Relaxed structures: Al0.3125Ga0.6875As0.6875Sb0.3125/In0.3125Ga0.6875As on InP(001)

Each layer is strained to the substrate's lattice, and an alloy is one quasirandom cell.

A superlattice of the two layers (Al8As42Ga31In9Sb6), relaxed in r2SCAN:
96
Lattice="8.3226 0 0 0 8.3226 0 0 0 34.2606" pbc="T T T"
Al 0.015 0.009 0.738
Ga 0.025 4.148 0.754
Ga 4.142 4.176 0.82
Al 4.15 8.31 0.829
As 6.277 0.012 2.143
As 6.274 4.149 2.123
As 2.047 8.321 2.145
As 2.053 4.164 2.167
Ga 2.057 2.079 3.523
Ga 6.265 2.102 3.541
Al 1.976 6.247 3.484
Ga 6.341 6.22 3.492
As 0.016 2.095 4.94
As 4.144 2.104 4.875
As 0.013 6.221 4.949
Sb 4.158 6.225 4.939
Ga 0.003 0 6.288
Ga 4.163 0.128 6.31
Ga 4.073 4.04 6.399
Ga 0.08 4.151 6.371
Sb 2.088 0.029 7.861
Sb 6.237 0.035 7.865
As 2.083 4.115 7.863
Sb 6.234 4.123 7.869
Ga 2.166 6.142 9.288
Al 2.071 2.176 9.406
Al 6.115 6.237 9.401
Ga 6.256 2.083 9.477
As 0.017 2.089 10.812
As 4.147 2.099 10.801
Sb 0.018 6.236 10.814
As 4.118 6.23 10.822
Al 4.136 0.021 12.18
Ga 4.159 4.149 12.205
Al 0.02 0.125 12.281
Ga 8.319 4.054 12.26
As 6.212 0.041 13.579
As 2.107 0.059 13.61
As 2.082 4.125 13.585
As 6.234 4.135 13.592
Al 1.999 6.24 14.868
Ga 6.296 6.243 14.913
Ga 2.124 2.111 15.034
Ga 6.196 2.097 15.021
As 8.322 2.082 16.318
As 0.012 6.245 16.275
Sb 4.132 6.163 16.393
As 4.161 2.173 16.471
In 0.024 4.173 17.885
In 0.031 8.311 17.887
In 4.137 0.065 18.01
Ga 4.143 4.107 17.999
As 6.178 4.229 19.373
As 2.147 4.139 19.475
As 6.278 8.242 19.461
As 2.051 0.014 19.569
Ga 6.233 6.219 20.826
Ga 2.077 2.094 20.916
In 6.259 2.097 20.893
Ga 2.092 6.222 20.869
As 4.185 6.236 22.226
As 8.302 6.22 22.219
As 4.08 2.077 22.346
As 0.093 2.088 22.372
Ga 4.166 4.192 23.639
Ga 4.165 8.283 23.642
Ga 0 4.197 23.656
Ga 0 8.275 23.658
As 6.239 4.161 25.024
As 2.088 4.263 24.968
As 2.099 8.215 24.992
As 6.225 8.32 25.048
In 2.103 2.094 26.433
Ga 6.224 2.098 26.432
Ga 2.101 6.223 26.412
Ga 6.227 6.224 26.415
As 0.015 6.239 27.726
As 8.225 2.077 27.845
As 4.151 6.155 27.807
As 4.26 2.179 27.932
Ga 4.166 4.213 29.343
In 4.164 8.285 29.343
In 0.007 4.2 29.355
In 0.008 8.278 29.357
As 6.145 4.288 30.8
As 2.095 0 30.941
As 2.185 4.168 30.851
As 6.24 8.199 30.896
In 6.211 2.107 32.246
Ga 2.122 2.102 32.266
Ga 2.104 6.225 32.277
Ga 6.223 6.218 32.312
As 0.009 6.222 33.645
As 0.093 2.095 33.661
As 4.156 6.242 33.702
As 4.077 2.081 33.764
